Relaxed crystal structures

RbAgO (I4/mmm), relaxed in HSE06:
{"group": "I4/mmm", "cell": {"a": 10.157, "c": 5.821}, "sites": [["Rb", "8i", 0.3177, 0, 0], ["Ag", "8h", 0.356, 0.356, 0], ["O", "8j", 0.214, 0.5, 0]]}

CsCuO (Cmcm), relaxed in HSE06:
{"group": "Cmcm", "cell": {"a": 5.848, "b": 10.729, "c": 5.159}, "sites": [["Cs", "4c", 0, 0.3083, 0.25], ["Cu", "4a", 0, 0, 0], ["O", "4c", 0, 0.8805, 0.25]]}

CsCuO (I4/mmm), relaxed in HSE06:
{"group": "I4/mmm", "cell": {"a": 9.835, "c": 6.206}, "sites": [["Cs", "8i", 0.3018, 0, 0], ["Cu", "8h", 0.3676, 0.3676, 0], ["O", "8j", 0.2373, 0.5, 0]]}

CsAgO (I4/mmm), relaxed in HSE06:
{"group": "I4/mmm", "cell": {"a": 10.369, "c": 6.208}, "sites": [["Cs", "8i", 0.3103, 0, 0], ["Ag", "8h", 0.3589, 0.3589, 0], ["O", "8j", 0.2197, 0.5, 0]]}

Ba2(O2)F2 (C2/m), relaxed in HSE06:
{"group": "C2/m", "cell": {"a": 7.748, "b": 4.052, "c": 6.95, "beta": 96.2}, "sites": [["Ba", "4i", 0.1398, 0, 0.2331], ["O", "4i", 0.4273, 0, 0.058], ["F", "4i", 0.1716, 0, 0.6215]]}

Ba2(O2)F2 (Cmce), relaxed in HSE06:
{"group": "Cmce", "cell": {"a": 13.477, "b": 5.66, "c": 5.656}, "sites": [["Ba", "8d", 0.1262, 0, 0], ["F", "8e", 0.25, 0.2479, 0.25], ["O", "8f", 0, 0.0932, 0.593]]}
